Relaxed structures: K2NbCl2Br4

Films of K2NbCl2Br4 were cut with (001) or (110) faces. Each has the bulk's composition, and bare surfaces. Indices refer to the conventional cell of the ordered crystal (C2/m). The in-plane lattice was held at the bulk's, and all atoms relaxed.

The (001) surface of K2NbCl2Br4 (C2/m), 11.8 Å film, relaxed in r2SCAN (VASP):
18
Lattice="7.1746 0.0331 0 -3.3526 6.3433 0 0 0 22.3137" pbc="T T F"
Br -1.313 2.977 6.613
Br 0.578 6.131 6.613
Cl 2.212 3.008 6.916
K -3.097 6.19 7.061
Nb 0.451 4.063 8.138
Cl -1.279 5.1 9.423
K 3.996 1.939 9.541
Br 0.347 2.014 9.739
Br 2.209 5.121 9.739
Br 2.701 0.603 12.574
Br 4.563 3.71 12.574
K 0.914 3.786 12.773
Cl 6.189 0.624 12.891
Nb 4.459 1.661 14.176
K -2.52 5.844 15.252
Cl 2.698 2.717 15.398
Br -0.952 2.714 15.7
Br 0.98 5.936 15.7

The (001) surface of K2NbCl2Br4 (C2/m), 11.8 Å film, relaxed in PBEsol (VASP):
18
Lattice="7.099 -0.0008 0 -3.3468 6.2605 0 0 0 22.3137" pbc="T T F"
Br -1.297 2.908 6.666
Br 0.577 6.033 6.666
Cl 2.208 2.931 6.952
K -3.05 6.083 7.108
Nb 0.455 3.982 8.18
K 3.961 1.88 9.545
Cl -1.269 5.015 9.461
Br 0.357 1.95 9.762
Br 2.201 5.026 9.762
Br 2.631 0.587 12.551
Br 4.475 3.663 12.551
K 0.871 3.733 12.769
Cl 6.101 0.597 12.852
Nb 4.377 1.631 14.134
K -2.564 5.791 15.206
Cl 2.624 2.681 15.362
Br -0.97 2.706 15.647
Br 0.908 5.84 15.647

The (110) surface of K2NbCl2Br4 (C2/m), 11.7 Å film, relaxed in r2SCAN (VASP):
18
Lattice="7.1746 0.0362 0 -3.2599 6.4154 0 0 0 22.0394" pbc="T T F"
Br 3.092 0.356 6.402
Br 5.475 3.174 6.661
Cl 1.961 3.712 6.76
K 6.894 0.044 7
Nb 3.451 2.328 8.015
Cl 4.911 0.973 9.361
K -0.006 4.59 9.436
Br 1.462 1.483 9.471
Br 3.777 4.289 9.694
Br -0.772 2.671 12.345
K 3.012 2.371 12.603
Br 1.543 5.478 12.568
Cl -1.905 5.987 12.679
Nb -0.445 4.633 14.024
K 6.546 0.538 15.04
Cl 1.045 3.248 15.279
Br 4.705 3.823 15.378
Br 3.174 0.189 15.638

The (110) surface of K2NbCl2Br4 (C2/m), 11.7 Å film, relaxed in PBEsol (VASP):
18
Lattice="7.099 0 0 -3.2575 6.3276 0 0 0 22.0394" pbc="T T F"
Br 3.038 0.323 6.469
Br 5.364 3.143 6.685
Cl 1.874 3.644 6.805
K 6.786 0.039 7.032
Nb 3.384 2.29 8.06
Cl 4.87 0.966 9.389
K -0.035 4.522 9.427
Br 1.433 1.441 9.516
Br 3.697 4.241 9.712
Br -0.758 2.592 12.328
Br 1.507 5.392 12.524
K 2.974 2.311 12.612
Cl -1.931 5.866 12.651
Nb -0.445 4.543 13.979
K 6.51 0.466 15.007
Cl 1.065 3.189 15.234
Br 4.674 3.69 15.355
Br 3.159 0.182 15.57
